Relaxed surfaces of NaHf4N5 (I4/m)

Miller indices refer to the conventional cell with roughly a = 7.2 Å, c = 4.5 Å. A slab's termination, or an adsorbate's site, needn't be the most stable one. Unless it was free, the lattice is the bulk crystal's, which may come from another functional.

A (110) slab (24 Hf, 30 N and 6 Na atoms), relaxed in r2SCAN:
60
Lattice="4.5115 0 0 0 10.1349 0 0 0 30.2024" pbc="T T F"
Na 0 0.295 7.025
N 2.256 0.235 7.625
Hf 2.256 2.029 8.532
N 0 2.18 8.633
N 2.256 7.142 8.583
Hf 0 7.202 8.62
Hf 2.256 9.213 9.266
N 0 9.053 9.521
N 2.256 4.034 9.614
Hf 0 3.97 9.678
N 2.256 1.105 10.398
N 0 6.151 10.381
Hf 2.256 6.067 10.471
Hf 0 0.925 10.552
N 0 2.967 11.522
N 2.256 7.994 11.524
Hf 2.256 3.08 11.645
Hf 0 8.154 11.623
N 0 0.002 12.537
Na 2.256 10.132 12.533
Na 0 5.093 12.576
N 2.256 5.065 12.567
Hf 0 2.028 13.544
Hf 2.256 7.101 13.538
N 2.256 2.09 13.639
N 0 7.159 13.614
Hf 2.256 4.099 14.621
Hf 0 9.158 14.597
N 0 4.003 14.666
N 2.256 9.075 14.661
N 0 1.065 15.536
N 2.256 6.127 15.542
Hf 2.256 0.968 15.581
Hf 0 6.045 15.605
N 2.256 2.978 16.563
N 0 8.043 16.588
Hf 0 3.04 16.659
Hf 2.256 8.102 16.665
N 2.256 0.003 17.635
Na 0 10.11 17.627
N 0 5.065 17.666
Na 2.256 5.07 17.67
Hf 2.256 1.988 18.558
Hf 0 7.048 18.579
N 0 2.1 18.68
N 2.256 7.208 18.678
Hf 0 4.142 19.65
Hf 2.256 9.136 19.731
N 2.256 3.962 19.804
N 0 9.051 19.821
Hf 0 1.097 20.524
N 2.256 1.034 20.588
N 0 6.149 20.682
Hf 2.256 5.989 20.937
N 0 2.887 21.57
Hf 0 8 21.583
N 2.256 8.06 21.619
Hf 2.256 3.039 21.67
N 2.256 4.832 22.578
Na 0 4.772 23.177

A (100) slab (12 Hf, 15 N and 3 Na atoms), relaxed in r2SCAN:
30
Lattice="4.5115 0 0 0 7.1665 0 0 0 25.0915" pbc="T T F"
N 2.256 4.155 7.566
Hf 0 4.168 7.693
N 0 2.281 8.275
Hf 2.256 2.106 8.379
Na 0 0.031 8.735
N 2.256 0.088 9.054
N 0 4.968 9.599
Hf 2.256 5.189 9.58
N 2.256 2.833 10.288
Hf 0 2.839 10.551
Hf 2.256 0.751 11.144
N 0 0.749 11.214
Hf 0 5.751 11.733
N 2.256 5.81 11.763
N 0 3.583 12.546
Na 2.256 3.583 12.546
N 2.256 1.356 13.328
Hf 0 1.416 13.359
N 0 6.418 13.877
Hf 2.256 6.416 13.948
Hf 0 4.327 14.541
N 2.256 4.334 14.803
Hf 2.256 1.978 15.512
N 0 2.198 15.493
N 2.256 7.078 16.037
Na 0 7.136 16.356
Hf 2.256 5.061 16.713
N 0 4.886 16.816
Hf 0 2.999 17.398
N 2.256 3.011 17.526

A (110) slab (12 Hf, 15 N and 3 Na atoms), relaxed in r2SCAN with the first 10 atoms held:
30
Lattice="4.5115 0 0 2.2557 5.0675 0 0 0 29.2302" pbc="T T F"
N 0 0 12.567
Na 2.256 0 12.567
Hf 4.511 2.027 13.54
N 2.256 2.101 13.628
Hf 2.256 4.095 14.594
N 4.511 4.007 14.668
N 4.511 1.061 15.534
Hf 2.256 0.972 15.608
N 2.256 2.967 16.574
Hf 4.511 3.04 16.663
Na 4.511 0.189 7.103
N 2.256 0.164 7.651
Hf 2.256 1.952 8.537
N 4.511 2.085 8.658
Hf 4.511 4.083 9.318
N 2.256 4.017 9.591
N 2.256 1.091 10.426
Hf 4.511 0.979 10.536
N 4.511 2.942 11.526
Hf 2.256 3.065 11.614
Na 2.256 5.038 17.631
N 4.511 5.053 17.644
Hf 2.256 1.984 18.571
N 4.511 2.099 18.681
Hf 4.511 4.151 19.701
N 2.256 3.975 19.815
Hf 4.511 1.085 20.526
N 2.256 1.065 20.66
Hf 2.256 2.88 21.581
N 4.511 2.939 21.626

A (101) slab (24 Hf, 30 N and 6 Na atoms), relaxed in r2SCAN:
60
Lattice="7.1665 0 0 0 8.4683 0 0 0 26.4538" pbc="T T F"
Na 0.07 8.234 7.132
N 5.94 3.483 8.064
N 2.274 7.698 8.098
Hf 4.227 7.234 8.426
Hf 0.683 2.883 8.468
N 2.796 2.379 8.787
N 6.442 6.617 8.799
Hf 4.919 1.965 8.91
Hf 1.392 6.189 9.158
N 0.035 1.203 9.354
N 3.608 5.447 9.368
Hf 5.695 4.828 9.664
Hf 2.162 0.608 9.778
N 4.321 0.041 10.086
N 0.761 4.255 10.054
Hf 2.856 3.691 10.546
Hf 6.404 7.913 10.563
N 4.908 3.007 10.887
N 1.334 7.265 10.922
Na 7.143 2.396 11.323
Na 3.591 6.635 11.343
N 2.231 1.782 11.715
N 5.819 6.018 11.718
Hf 4.326 1.187 12.102
Hf 0.721 5.389 12.158
N 6.431 0.514 12.501
N 2.862 4.757 12.507
Hf 1.455 0.019 12.847
Hf 5.045 4.239 12.81
N 0.004 3.606 13.214
N 3.58 7.839 13.24
Hf 2.128 2.957 13.606
Hf 5.705 7.205 13.644
N 0.722 6.687 13.947
N 4.319 2.463 13.953
Hf 2.862 6.056 14.296
Hf 6.423 1.789 14.351
N 1.352 1.194 14.738
N 4.93 5.426 14.736
Na 3.607 0.58 15.131
Na 7.159 4.81 15.111
N 2.249 4.18 15.532
N 5.842 8.437 15.567
Hf 4.346 3.532 15.89
Hf 0.727 7.753 15.907
N 6.429 2.935 16.368
N 2.822 7.19 16.399
Hf 1.421 2.368 16.676
Hf 5.054 6.616 16.79
N 3.548 1.773 17.099
N 7.142 5.998 17.085
Hf 2.191 5.255 17.296
Hf 5.831 1.011 17.544
N 0.787 0.598 17.667
N 4.308 4.828 17.655
Hf 2.9 0.093 17.986
Hf 6.523 4.211 18.028
N 1.309 3.747 18.356
N 4.81 7.961 18.39
Na 3.514 3.21 19.322
